Relaxed structures from a DFT study of these cases:
- tricarbonyl(trimethylenemethane)ruthenium adsorbed on a full inhibitor layer of acetic acid (bound by AcOH + OH* → C2H3O2* + H2O; 5.6 per nm²) on Cu2O(100) with 5.6 bridging OH per nm² (a model of copper's native oxide)
- the reaction [C2H3O2]* + Ru(tmm)(CO)3 → [C2H3O2]Ru(tmm)(CO)2* + CO (Ru(tmm)(CO)3 = tricarbonyl(trimethylenemethane)ruthenium) at a full inhibitor layer of acetic acid (bound by AcOH + OH* → C2H3O2* + H2O; 5.6 per nm²) on Cu2O(100) with 5.6 bridging OH per nm² (a model of copper's native oxide)
- the reaction Ru(tmm)(CO)3 → Ru(tmm)(CO)2* + CO (Ru(tmm)(CO)3 = tricarbonyl(trimethylenemethane)ruthenium) at a full inhibitor layer of acetic acid (bound by AcOH + OH* → C2H3O2* + H2O; 5.6 per nm²) on Cu2O(100) with 5.6 bridging OH per nm² (a model of copper's native oxide)
- tricarbonyl(trimethylenemethane)ruthenium adsorbed on a full inhibitor layer of acetic acid (bound by AcOH + OH* → C2H3O2* + H2O; 5.6 per nm²), less one molecule per cell, on Cu2O(100) with 5.6 bridging OH per nm² (a model of copper's native oxide)
- the reaction O-H* + Ru(tmm)(CO)3 → O-Ru(CO)3(tmm·H)* (Ru(tmm)(CO)3 = tricarbonyl(trimethylenemethane)ruthenium) at a full inhibitor layer of acetic acid (bound by AcOH + OH* → C2H3O2* + H2O; 5.6 per nm²), less one molecule per cell, on Cu2O(100) with 5.6 bridging OH per nm² (a model of copper's native oxide)
- the reaction [C2H3O2]* + Ru(tmm)(CO)3 → [C2H3O2]Ru(tmm)(CO)2* + CO (Ru(tmm)(CO)3 = tricarbonyl(trimethylenemethane)ruthenium) at a full inhibitor layer of acetic acid (bound by AcOH + OH* → C2H3O2* + H2O; 5.6 per nm²), less one molecule per cell, on Cu2O(100) with 5.6 bridging OH per nm² (a model of copper's native oxide)
- the reaction Ru(tmm)(CO)3 → Ru(tmm)(CO)2* + CO (Ru(tmm)(CO)3 = tricarbonyl(trimethylenemethane)ruthenium) at a full inhibitor layer of acetic acid (bound by AcOH + OH* → C2H3O2* + H2O; 5.6 per nm²), less one molecule per cell, on Cu2O(100) with 5.6 bridging OH per nm² (a model of copper's native oxide)

They can include metastable forms and reference structures, such as a clean host or a free molecule. Learned potentials proposed many of the starting structures, and made any amorphous part.

A slab (C21Cu64H36O50Ru), relaxed in r2SCAN+rVV10 with the first 56 atoms held:
172
Lattice="11.9648 0 0 0 11.9648 0 0 0 30" pbc="T T F"
H 2.984 0.804 6.008
H 8.967 0.816 6.012
H 5.975 3.802 6.002
H 11.955 3.81 6.005
H 2.991 6.791 6.003
H 8.97 6.787 6
H 5.982 9.79 6.003
H 11.963 9.783 6.015
O 5.976 2.989 6.521
O 11.957 2.994 6.521
O 2.989 5.976 6.522
O 8.971 5.975 6.521
O 5.98 8.975 6.521
O 11.962 8.967 6.53
O 2.984 11.954 6.526
O 8.966 11.963 6.525
Cu 1.565 0.014 7.71
Cu 4.402 0.014 7.711
Cu 7.549 0.019 7.712
Cu 10.384 0.017 7.71
Cu 1.411 3.013 7.706
Cu 4.558 3.011 7.706
Cu 7.394 3.013 7.707
Cu 10.54 3.014 7.707
Cu 1.57 6.001 7.707
Cu 4.406 5.999 7.709
Cu 7.552 5.999 7.706
Cu 10.388 6.001 7.708
Cu 1.416 8.988 7.714
Cu 4.563 8.997 7.707
Cu 7.397 8.995 7.708
Cu 10.542 8.988 7.713
O 5.975 0.001 8.656
O 2.984 2.989 8.651
O 8.967 2.991 8.653
O 5.98 5.982 8.652
O 11.962 5.983 8.652
O 2.992 8.972 8.655
O 8.968 8.971 8.656
O 11.957 11.963 8.655
Cu 2.983 1.487 9.713
Cu 5.978 1.505 9.71
Cu 8.969 1.488 9.714
Cu 11.959 1.503 9.708
Cu 2.985 4.491 9.708
Cu 5.98 4.481 9.716
Cu 8.97 4.493 9.71
Cu 11.96 4.482 9.714
Cu 2.989 7.469 9.715
Cu 5.978 7.486 9.708
Cu 8.969 7.469 9.718
Cu 11.961 7.485 9.71
Cu 2.986 10.476 9.71
Cu 5.977 10.463 9.717
Cu 8.969 10.476 9.71
Cu 11.958 10.46 9.715
O 0.004 2.987 10.802
O 5.996 2.996 10.803
O 3.198 5.974 10.766
O 8.858 5.981 10.778
O 0.068 8.97 10.776
O 5.936 8.972 10.778
O 2.974 11.958 10.805
O 8.831 11.962 10.803
Cu 1.653 5.899 11.732
Cu 10.442 5.941 11.708
Cu 7.479 8.989 11.743
Cu 10.477 9.053 11.739
Cu 1.573 9.003 11.833
Cu 4.451 8.985 11.838
Cu 1.474 0.02 11.888
Cu 10.302 0.041 11.898
Cu 1.506 2.893 11.879
Cu 4.484 2.928 11.857
Cu 7.494 3.035 11.881
Cu 10.469 2.987 11.884
Cu 4.397 0.19 11.972
Cu 7.446 0.206 12.018
Cu 4.594 5.84 11.961
Cu 7.456 5.886 11.981
O 0.065 5.838 12.628
O 8.969 9.128 12.767
O 11.864 0.124 12.864
O 3.012 2.693 12.942
O 3.021 9.05 12.94
O 5.912 0.63 12.957
O 8.975 3.012 12.961
O 6.013 5.744 13.123
Cu 9.132 7.439 13.515
Cu 0.124 7.404 13.56
Cu 9.163 4.722 13.686
Cu 2.993 7.399 13.71
Cu 11.782 10.462 13.684
Cu 3.031 10.865 13.665
Cu 2.962 4.307 13.803
Cu 0.069 4.412 13.77
Cu 8.631 10.658 13.819
Cu 9.107 1.338 13.868
Cu 6.17 7.409 13.878
Cu 11.826 1.596 13.983
Cu 2.491 1.314 14.092
Cu 6.128 1.941 14.29
Cu 5.408 11.494 14.319
Cu 6.082 4.43 14.43
O 11.9 8.88 14.645
O 6.22 9.051 14.69
O 2.95 5.872 14.799
O 9.494 6.177 14.896
O 11.957 3.105 15.089
O 2.319 10.505 15.481
O 9.618 0.772 15.623
O 1.703 0.673 15.683
O 5.961 3.117 15.697
O 8.345 10.913 15.685
O 7.463 6.043 15.837
C 5.838 9.463 15.833
C 8.65 6.34 15.911
O 5.256 10.583 15.924
O 9.256 3.526 16.048
C 3.399 6.071 16.043
C 11.811 8.91 15.974
H 4.403 1.875 16.129
C 1.862 11.458 16.148
H 0.376 6.84 16.234
C 9.069 11.78 16.246
C 11.915 3.496 16.355
O 3.8 7.166 16.384
O 11.218 9.817 16.525
H 4.077 4.142 16.584
O 0.028 4.677 16.647
H 1.639 8.025 16.575
C 8.325 3.312 16.675
C 0.57 7.816 16.68
H 4.011 0.318 16.839
H 2.349 4.425 16.875
C 3.34 4.874 16.932
H 6.296 7.68 16.902
H 11.334 1.527 16.975
H 9.59 7.923 16.971
H 6.524 0.249 17.106
C 4.101 1.378 17.06
C 9.287 6.887 17.149
C 6.156 8.736 17.089
H 3.144 1.788 17.372
C 11.8 2.417 17.386
H 10.191 6.314 17.368
H 7.095 9.163 17.457
C 1.53 11.247 17.599
H 0.842 2.159 17.72
Ru 6.767 3.11 17.713
H 0.304 7.802 17.735
C 9.307 11.687 17.724
H 5.377 8.896 17.829
H 0.544 11.644 17.827
H 1.573 10.193 17.855
H 10.313 11.297 17.87
C 6.401 0.909 17.956
H 3.56 5.171 17.954
H 8.591 6.861 17.982
C 5.142 1.551 18.102
C 6.42 4.97 18.108
H 9.239 0.708 18.181
H 11.244 2.802 18.24
H 8.605 10.998 18.186
H 2.259 11.793 18.2
O 6.188 5.963 18.619
H 6.942 0.616 18.847
C 4.973 2.526 19.092
H 4.061 3.109 19.091
C 7.741 2.985 19.29
H 5.475 2.449 20.048
O 8.406 2.897 20.222

A slab (C21Cu64H36O50Ru), relaxed in r2SCAN+rVV10 with the first 56 atoms held:
172
Lattice="11.9648 0 0 0 11.9648 0 0 0 30" pbc="T T F"
H 2.984 0.804 6.008
H 8.967 0.816 6.012
H 5.975 3.802 6.002
H 11.955 3.81 6.005
H 2.991 6.791 6.003
H 8.97 6.787 6
H 5.982 9.79 6.003
H 11.963 9.783 6.015
O 5.976 2.989 6.521
O 11.957 2.994 6.521
O 2.989 5.976 6.522
O 8.971 5.975 6.521
O 5.98 8.975 6.521
O 11.962 8.967 6.53
O 2.984 11.954 6.526
O 8.966 11.963 6.525
Cu 1.565 0.014 7.71
Cu 4.402 0.014 7.711
Cu 7.549 0.019 7.712
Cu 10.384 0.017 7.71
Cu 1.411 3.013 7.706
Cu 4.558 3.011 7.706
Cu 7.394 3.013 7.707
Cu 10.54 3.014 7.707
Cu 1.57 6.001 7.707
Cu 4.406 5.999 7.709
Cu 7.552 5.999 7.706
Cu 10.388 6.001 7.708
Cu 1.416 8.988 7.714
Cu 4.563 8.997 7.707
Cu 7.397 8.995 7.708
Cu 10.542 8.988 7.713
O 5.975 0.001 8.656
O 2.984 2.989 8.651
O 8.967 2.991 8.653
O 5.98 5.982 8.652
O 11.962 5.983 8.652
O 2.992 8.972 8.655
O 8.968 8.971 8.656
O 11.957 11.963 8.655
Cu 2.983 1.487 9.713
Cu 5.978 1.505 9.71
Cu 8.969 1.488 9.714
Cu 11.959 1.503 9.708
Cu 2.985 4.491 9.708
Cu 5.98 4.481 9.716
Cu 8.97 4.493 9.71
Cu 11.96 4.482 9.714
Cu 2.989 7.469 9.715
Cu 5.978 7.486 9.708
Cu 8.969 7.469 9.718
Cu 11.961 7.485 9.71
Cu 2.986 10.476 9.71
Cu 5.977 10.463 9.717
Cu 8.969 10.476 9.71
Cu 11.958 10.46 9.715
O 0.004 2.988 10.802
O 5.995 2.996 10.802
O 3.198 5.974 10.767
O 8.852 5.982 10.778
O 0.075 8.97 10.776
O 5.925 8.972 10.777
O 2.987 11.958 10.803
O 8.835 11.961 10.807
Cu 1.652 5.896 11.73
Cu 10.437 5.938 11.707
Cu 7.47 8.991 11.736
Cu 10.482 9.063 11.735
Cu 1.576 8.998 11.838
Cu 4.447 8.977 11.845
Cu 1.486 0.02 11.883
Cu 10.331 0.047 11.867
Cu 1.506 2.894 11.877
Cu 4.487 2.927 11.858
Cu 7.493 3.021 11.876
Cu 10.466 2.979 11.881
Cu 4.405 0.186 11.979
Cu 7.451 0.186 12.031
Cu 4.592 5.835 11.964
Cu 7.451 5.878 11.982
O 0.061 5.834 12.623
O 8.966 9.122 12.755
O 11.878 0.12 12.857
O 3.013 2.694 12.938
O 5.917 0.613 12.974
O 8.971 2.997 12.958
O 3.02 9.035 12.952
O 6.01 5.732 13.126
Cu 9.129 7.441 13.525
Cu 0.121 7.399 13.555
Cu 9.163 4.711 13.681
Cu 2.988 7.387 13.726
Cu 11.799 10.454 13.672
Cu 3.018 10.858 13.659
Cu 2.962 4.304 13.805
Cu 0.06 4.41 13.767
Cu 9.149 1.344 13.872
Cu 6.153 7.398 13.881
Cu 8.544 10.533 13.899
Cu 11.84 1.596 13.973
Cu 2.504 1.31 14.088
Cu 6.084 1.932 14.303
Cu 5.387 11.476 14.328
Cu 6.051 4.418 14.436
O 11.896 8.874 14.64
O 6.21 9.037 14.703
O 2.933 5.861 14.813
O 9.475 6.166 14.895
O 11.953 3.103 15.087
O 2.284 10.5 15.468
O 9.654 0.714 15.596
O 1.702 0.678 15.677
O 5.906 3.108 15.706
O 8.256 10.951 15.711
O 7.441 6.022 15.831
C 5.806 9.443 15.843
C 8.629 6.316 15.912
O 5.213 10.557 15.929
O 9.218 3.481 16.03
C 11.763 8.891 15.965
C 3.363 6.043 16.066
C 1.834 11.457 16.135
H 4.371 1.817 16.153
H 0.342 6.828 16.241
C 9.045 11.778 16.245
C 11.886 3.494 16.352
O 3.754 7.133 16.432
O 11.127 9.774 16.507
H 4.063 4.119 16.593
O 11.937 4.676 16.645
H 1.598 8.02 16.577
C 8.286 3.287 16.663
C 0.53 7.808 16.682
H 2.322 4.358 16.835
H 3.971 0.282 16.905
C 3.3 4.829 16.933
H 6.266 7.659 16.908
H 11.308 1.526 16.968
H 9.579 7.876 16.996
H 6.499 0.232 17.127
C 4.072 1.346 17.098
C 6.117 8.714 17.099
C 9.263 6.842 17.159
H 3.121 1.772 17.405
C 11.78 2.412 17.38
H 10.158 6.258 17.378
H 7.049 9.146 17.478
C 1.464 11.239 17.576
H 0.825 2.146 17.699
Ru 6.737 3.099 17.715
H 0.26 7.797 17.735
C 9.287 11.7 17.723
H 5.329 8.863 17.833
H 1.549 10.19 17.841
H 0.451 11.585 17.761
H 10.286 11.293 17.871
C 6.381 0.896 17.975
H 3.481 5.112 17.966
H 8.559 6.814 17.987
C 5.122 1.535 18.128
C 6.38 4.957 18.105
H 9.24 0.727 18.168
H 11.235 2.794 18.243
H 8.574 11.031 18.197
H 2.138 11.827 18.202
O 6.141 5.951 18.613
H 6.932 0.612 18.863
C 4.957 2.515 19.113
H 4.042 3.094 19.116
C 7.725 2.987 19.284
H 5.467 2.447 20.066
O 8.405 2.902 20.205

A slab (C14Cu64H30O47), relaxed in r2SCAN+rVV10 with the first 56 atoms held:
155
Lattice="11.9648 0 0 0 11.9648 0 0 0 25" pbc="T T F"
H 2.984 0.804 6.008
H 8.967 0.816 6.012
H 5.975 3.802 6.002
H 11.955 3.81 6.005
H 2.991 6.791 6.003
H 8.97 6.787 6
H 5.982 9.79 6.003
H 11.963 9.783 6.015
O 5.976 2.989 6.521
O 11.957 2.994 6.521
O 2.989 5.976 6.522
O 8.971 5.975 6.521
O 5.98 8.975 6.521
O 11.962 8.967 6.53
O 2.984 11.954 6.526
O 8.966 11.963 6.525
Cu 1.565 0.014 7.71
Cu 4.402 0.014 7.711
Cu 7.549 0.019 7.712
Cu 10.384 0.017 7.71
Cu 1.411 3.013 7.706
Cu 4.558 3.011 7.706
Cu 7.394 3.013 7.707
Cu 10.54 3.014 7.707
Cu 1.57 6.001 7.707
Cu 4.406 5.999 7.708
Cu 7.552 5.999 7.706
Cu 10.388 6.001 7.708
Cu 1.416 8.988 7.714
Cu 4.563 8.997 7.707
Cu 7.397 8.995 7.708
Cu 10.542 8.988 7.713
O 5.975 0.001 8.656
O 2.984 2.989 8.651
O 8.967 2.991 8.653
O 5.98 5.982 8.652
O 11.962 5.983 8.652
O 2.992 8.972 8.655
O 8.968 8.971 8.656
O 11.957 11.963 8.655
Cu 2.983 1.487 9.713
Cu 5.978 1.505 9.71
Cu 8.969 1.488 9.714
Cu 11.959 1.503 9.708
Cu 2.985 4.491 9.708
Cu 5.98 4.481 9.716
Cu 8.97 4.493 9.71
Cu 11.96 4.482 9.714
Cu 2.989 7.469 9.715
Cu 5.978 7.486 9.708
Cu 8.969 7.469 9.718
Cu 11.961 7.485 9.71
Cu 2.986 10.476 9.71
Cu 5.977 10.463 9.717
Cu 8.969 10.476 9.71
Cu 11.958 10.46 9.715
O 0.073 2.995 10.786
O 5.895 2.992 10.785
O 2.975 5.976 10.779
O 9.003 5.971 10.791
O 5.985 8.971 10.803
O 11.911 8.975 10.8
O 2.989 11.956 10.797
O 9.011 11.963 10.784
Cu 7.44 2.919 11.776
Cu 10.515 2.961 11.8
Cu 4.475 6.014 11.83
Cu 7.49 5.987 11.837
Cu 1.456 9.014 11.841
Cu 4.514 11.914 11.823
Cu 10.453 0.035 11.921
Cu 1.53 2.88 11.898
Cu 4.409 2.859 11.874
Cu 1.5 6.018 11.862
Cu 10.484 5.979 11.887
Cu 7.485 8.899 11.855
Cu 10.409 8.945 11.869
Cu 4.505 8.992 11.889
Cu 7.554 11.882 11.898
Cu 1.559 0.013 11.961
O 8.975 2.775 12.767
O 0.029 6.071 12.947
O 5.976 6.07 12.872
O 2.965 9.092 12.88
O 6.014 11.795 12.882
O 0.012 0.155 12.953
O 2.969 2.66 12.996
O 8.936 8.892 12.952
Cu 9.091 10.751 13.593
Cu 3.026 4.33 13.727
Cu 5.929 4.434 13.725
Cu 8.913 4.376 13.672
Cu 3.382 0.91 13.826
Cu 5.993 1.445 13.789
Cu 2.988 7.48 13.758
Cu 8.859 1.306 13.941
Cu 11.787 4.515 13.883
Cu 8.91 7.331 13.882
Cu 11.771 7.594 13.938
Cu 11.631 10.605 13.923
Cu 11.641 1.608 14.003
Cu 5.783 7.51 14.025
Cu 2.505 10.436 14.071
Cu 5.174 10.887 14.247
O 2.976 5.892 14.741
O 5.939 2.96 14.832
O 8.829 5.785 14.91
O 11.503 9.093 14.991
O 11.538 3.104 15.072
O 8.123 10.593 15.283
H 6.699 3.06 15.431
O 8.45 0.799 15.7
O 2.913 1.053 15.711
O 5.739 8.193 15.731
O 1.786 11.086 15.652
O 4.727 10.196 15.898
C 8.113 11.589 16.049
C 8.346 5.452 16.105
C 2.88 5.952 16.075
C 2.198 0.169 16.244
C 11.238 3.426 16.341
O 8.004 4.305 16.337
C 11.292 9.263 16.311
H 2.152 3.97 16.374
C 5.179 9.116 16.383
H 3.893 4.126 16.523
O 2.765 7.022 16.635
O 11.315 4.581 16.706
H 11.235 7.138 16.676
H 8.312 7.536 16.678
O 10.921 10.333 16.742
H 11.119 1.325 16.847
C 2.944 4.619 16.756
C 8.307 6.544 17.128
C 11.603 8.057 17.137
H 9.688 2.294 17.168
C 10.78 2.296 17.204
H 0.726 7.957 17.195
C 7.631 11.418 17.459
H 6.569 11.68 17.485
C 1.806 0.317 17.685
H 2.834 4.742 17.83
H 7.426 6.413 17.754
H 9.193 6.425 17.756
H 7.75 10.385 17.776
C 5.017 8.912 17.859
H 0.846 11.803 17.868
H 1.795 1.365 17.978
H 4.123 8.3 18.004
H 8.164 0.126 18.127
H 11.196 8.175 18.139
H 11.093 2.472 18.232
H 5.869 8.365 18.26
H 2.562 11.766 18.283
H 4.891 9.862 18.373

A slab (C21Cu64H36O50Ru), relaxed in r2SCAN+rVV10 with the first 56 atoms held:
172
Lattice="11.9648 0 0 0 11.9648 0 0 0 30" pbc="T T F"
H 2.984 0.804 6.008
H 8.967 0.816 6.012
H 5.975 3.802 6.002
H 11.955 3.81 6.005
H 2.991 6.791 6.003
H 8.97 6.787 6
H 5.982 9.79 6.003
H 11.963 9.783 6.015
O 5.976 2.989 6.521
O 11.957 2.994 6.521
O 2.989 5.976 6.522
O 8.971 5.975 6.521
O 5.98 8.975 6.521
O 11.962 8.967 6.53
O 2.984 11.954 6.526
O 8.966 11.963 6.525
Cu 1.565 0.014 7.71
Cu 4.402 0.014 7.711
Cu 7.549 0.019 7.712
Cu 10.384 0.017 7.71
Cu 1.411 3.013 7.706
Cu 4.558 3.011 7.706
Cu 7.394 3.013 7.707
Cu 10.54 3.014 7.707
Cu 1.57 6.001 7.707
Cu 4.406 5.999 7.709
Cu 7.552 5.999 7.706
Cu 10.388 6.001 7.708
Cu 1.416 8.988 7.714
Cu 4.563 8.997 7.707
Cu 7.397 8.995 7.708
Cu 10.542 8.988 7.713
O 5.975 0.001 8.656
O 2.984 2.989 8.651
O 8.967 2.991 8.653
O 5.98 5.982 8.652
O 11.962 5.983 8.652
O 2.992 8.972 8.655
O 8.968 8.971 8.656
O 11.957 11.963 8.655
Cu 2.983 1.487 9.713
Cu 5.978 1.505 9.71
Cu 8.969 1.488 9.714
Cu 11.959 1.503 9.708
Cu 2.985 4.491 9.708
Cu 5.98 4.481 9.716
Cu 8.97 4.493 9.71
Cu 11.96 4.482 9.714
Cu 2.989 7.469 9.715
Cu 5.978 7.486 9.708
Cu 8.969 7.469 9.718
Cu 11.961 7.485 9.71
Cu 2.986 10.476 9.71
Cu 5.977 10.463 9.717
Cu 8.969 10.476 9.71
Cu 11.958 10.46 9.715
O 0.043 2.992 10.782
O 5.906 2.993 10.787
O 3.016 5.975 10.778
O 8.965 5.98 10.788
O 0.012 8.973 10.803
O 5.987 8.971 10.804
O 2.926 11.958 10.795
O 9.055 11.958 10.789
Cu 7.46 2.924 11.775
Cu 10.482 2.946 11.795
Cu 7.461 6.043 11.846
Cu 1.529 6.067 11.837
Cu 10.477 6.059 11.831
Cu 4.486 11.936 11.764
Cu 1.502 2.885 11.889
Cu 4.411 2.882 11.871
Cu 4.499 6.036 11.852
Cu 1.507 9.005 11.873
Cu 4.52 9.015 11.912
Cu 7.493 9.01 11.858
Cu 10.5 9.051 11.895
Cu 7.582 11.879 11.882
Cu 10.491 11.942 11.933
Cu 1.527 11.923 12.001
O 8.971 2.802 12.797
O 6.001 11.83 12.796
O 5.974 6.118 12.925
O 0.027 6.176 12.87
O 3 9.111 12.937
O 8.982 9.178 12.926
O 2.954 2.695 12.973
O 11.962 11.901 13.04
Cu 8.944 4.451 13.591
Cu 9.024 1.054 13.692
Cu 6.031 1.468 13.721
Cu 2.925 4.357 13.729
Cu 6.048 4.468 13.744
Cu 11.906 4.536 13.699
Cu 3.391 0.927 13.765
Cu 3.024 7.488 13.792
Cu 8.987 7.551 13.789
Cu 11.669 1.491 13.945
Cu 6.084 7.668 13.935
Cu 11.85 7.654 13.944
Cu 2.53 10.45 14.133
Cu 11.626 10.451 14.117
Cu 8.749 10.472 14.232
Cu 5.175 10.937 14.182
O 8.961 5.948 14.726
O 6.086 2.961 14.801
O 3.006 5.9 14.772
O 11.657 3.086 14.868
O 11.559 8.967 15.24
H 6.906 2.975 15.323
O 8.468 1.277 15.537
O 6.373 8.591 15.503
O 3.037 1.089 15.661
O 1.866 11.147 15.726
O 4.848 10.198 15.851
O 8.226 11.053 15.908
C 8.632 5.643 15.989
C 3.512 5.931 16.018
C 11.474 3.498 16.128
H 4.243 3.933 16.214
C 2.338 0.239 16.265
C 8.156 0.3 16.27
O 8.266 4.517 16.269
C 5.633 9.291 16.259
O 11.611 4.677 16.398
O 3.893 6.978 16.497
C 11.795 8.93 16.55
H 0.509 6.901 16.558
H 8.262 7.648 16.619
H 1.771 8.133 16.639
H 2.551 4.139 16.656
C 3.537 4.605 16.714
H 11.316 1.449 16.796
C 8.799 6.761 16.962
H 9.862 7.008 17.014
C 0.77 7.868 16.997
C 11.063 2.46 17.116
H 9.976 2.525 17.206
O 11.248 9.752 17.278
H 6.573 0.319 17.669
C 2.052 0.445 17.718
C 7.637 0.57 17.65
C 5.749 9.084 17.735
H 3.834 4.739 17.751
H 7.762 1.616 17.919
H 8.447 6.457 17.944
H 1.092 0.012 17.99
H 2.101 1.501 17.977
H 5.921 8.034 17.958
H 11.493 2.68 18.089
H 0.786 7.797 18.081
H 6.61 9.662 18.081
H 4.856 9.441 18.244
H 2.821 11.878 18.286
H 8.146 11.888 18.366
H 8.663 8.747 18.835
H 10.531 7.108 19.151
Ru 11.182 9.89 19.507
C 10.897 11.74 19.603
C 9.027 9.281 19.704
O 10.668 0.887 19.817
C 1.064 9.937 19.851
C 10.856 7.707 19.994
H 8.368 10.036 20.116
O 2.173 9.938 20.171
O 7.051 6.315 20.376
H 11.623 7.267 20.62
C 9.946 8.632 20.582
C 7.755 6.061 21.218
C 10.558 9.519 21.54
H 9.952 10.306 21.974
H 11.333 9.123 22.185

A slab (C20Cu64H36O49Ru), relaxed in r2SCAN+rVV10 with the first 56 atoms held:
170
Lattice="11.9648 0 0 0 11.9648 0 0 0 30" pbc="T T F"
H 2.984 0.804 6.008
H 8.967 0.816 6.012
H 5.975 3.802 6.002
H 11.955 3.81 6.005
H 2.991 6.791 6.003
H 8.97 6.787 6
H 5.982 9.79 6.003
H 11.963 9.783 6.015
O 5.976 2.989 6.521
O 11.957 2.994 6.521
O 2.989 5.976 6.522
O 8.971 5.975 6.521
O 5.98 8.975 6.521
O 11.962 8.967 6.53
O 2.984 11.954 6.526
O 8.966 11.963 6.525
Cu 1.565 0.014 7.71
Cu 4.402 0.014 7.711
Cu 7.549 0.019 7.712
Cu 10.384 0.017 7.71
Cu 1.411 3.013 7.706
Cu 4.558 3.011 7.706
Cu 7.394 3.013 7.707
Cu 10.54 3.014 7.707
Cu 1.57 6.001 7.707
Cu 4.406 5.999 7.709
Cu 7.552 5.999 7.706
Cu 10.388 6.001 7.708
Cu 1.416 8.988 7.714
Cu 4.563 8.997 7.707
Cu 7.397 8.995 7.708
Cu 10.542 8.988 7.713
O 5.975 0.001 8.656
O 2.984 2.989 8.651
O 8.967 2.991 8.653
O 5.98 5.982 8.652
O 11.962 5.983 8.652
O 2.992 8.972 8.655
O 8.968 8.971 8.656
O 11.957 11.963 8.655
Cu 2.983 1.487 9.713
Cu 5.978 1.505 9.71
Cu 8.969 1.488 9.714
Cu 11.959 1.503 9.708
Cu 2.985 4.491 9.708
Cu 5.98 4.481 9.716
Cu 8.97 4.493 9.71
Cu 11.96 4.482 9.714
Cu 2.989 7.469 9.715
Cu 5.978 7.486 9.708
Cu 8.969 7.469 9.718
Cu 11.961 7.485 9.71
Cu 2.986 10.476 9.71
Cu 5.977 10.463 9.717
Cu 8.969 10.476 9.71
Cu 11.958 10.46 9.715
O 0.039 2.992 10.781
O 5.907 2.993 10.787
O 3.021 5.975 10.777
O 8.959 5.98 10.789
O 0.017 8.972 10.803
O 5.984 8.971 10.805
O 2.923 11.959 10.795
O 9.059 11.958 10.789
Cu 7.459 2.929 11.777
Cu 10.479 2.951 11.797
Cu 1.531 6.064 11.833
Cu 10.473 6.057 11.829
Cu 4.487 11.934 11.758
Cu 1.499 2.883 11.886
Cu 4.409 2.883 11.866
Cu 4.5 6.042 11.855
Cu 7.458 6.046 11.851
Cu 1.51 9.01 11.875
Cu 4.517 9.02 11.912
Cu 7.493 9.01 11.854
Cu 10.5 9.044 11.889
Cu 7.585 11.882 11.879
Cu 10.489 11.941 11.941
Cu 1.526 11.925 12.005
O 8.969 2.818 12.8
O 6.003 11.832 12.791
O 5.972 6.13 12.933
O 0.027 6.171 12.862
O 3 9.122 12.943
O 8.983 9.171 12.92
O 2.952 2.699 12.967
O 11.962 11.904 13.046
Cu 8.947 4.464 13.6
Cu 9.015 1.07 13.69
Cu 6.029 1.472 13.715
Cu 2.909 4.362 13.718
Cu 6.049 4.478 13.747
Cu 11.906 4.537 13.702
Cu 3.399 0.931 13.755
Cu 3.017 7.494 13.79
Cu 8.987 7.553 13.799
Cu 11.667 1.495 13.949
Cu 6.091 7.676 13.947
Cu 11.86 7.65 13.935
Cu 2.537 10.462 14.139
Cu 11.629 10.452 14.121
Cu 8.783 10.48 14.22
Cu 5.185 10.947 14.186
O 8.967 5.955 14.744
O 6.081 2.966 14.795
O 2.992 5.902 14.766
O 11.654 3.089 14.873
O 11.575 8.961 15.236
H 6.899 2.975 15.322
O 8.445 1.28 15.532
O 6.391 8.608 15.508
O 3.044 1.112 15.649
O 1.878 11.167 15.73
O 4.868 10.215 15.86
O 8.278 11.05 15.906
C 8.638 5.643 16.005
C 3.524 5.92 16.002
C 11.469 3.498 16.134
H 4.21 3.904 16.181
C 2.346 0.265 16.259
C 8.172 0.294 16.268
O 8.272 4.516 16.279
C 5.656 9.31 16.267
O 11.62 4.675 16.41
H 0.551 6.894 16.533
O 3.941 6.957 16.473
C 11.826 8.919 16.542
H 1.807 8.135 16.607
H 2.532 4.152 16.657
C 3.531 4.593 16.695
H 8.24 7.635 16.655
H 11.296 1.45 16.8
C 8.801 6.757 16.984
H 9.859 7.027 17.02
C 0.812 7.86 16.974
C 11.039 2.461 17.115
H 9.951 2.529 17.183
O 11.284 9.736 17.28
H 6.59 0.296 17.668
C 2.056 0.489 17.71
C 7.655 0.547 17.653
H 3.853 4.717 17.726
C 5.78 9.104 17.742
H 2.079 1.55 17.949
H 7.778 1.59 17.932
H 1.108 0.037 17.991
H 8.471 6.44 17.97
H 5.861 8.042 17.964
H 11.452 2.68 18.096
H 0.841 7.784 18.058
H 6.698 9.598 18.068
H 4.933 9.538 18.267
H 2.841 11.955 18.285
H 8.164 11.858 18.361
H 8.74 8.706 18.882
H 10.624 7.081 19.158
Ru 11.263 9.869 19.509
C 10.958 11.715 19.611
C 9.115 9.24 19.747
O 10.719 0.86 19.829
C 1.152 9.93 19.809
C 10.963 7.683 19.993
O 2.269 9.937 20.096
H 8.46 9.991 20.171
H 11.747 7.247 20.6
C 10.058 8.597 20.603
C 10.683 9.486 21.551
H 10.081 10.267 22.001
H 11.474 9.094 22.18
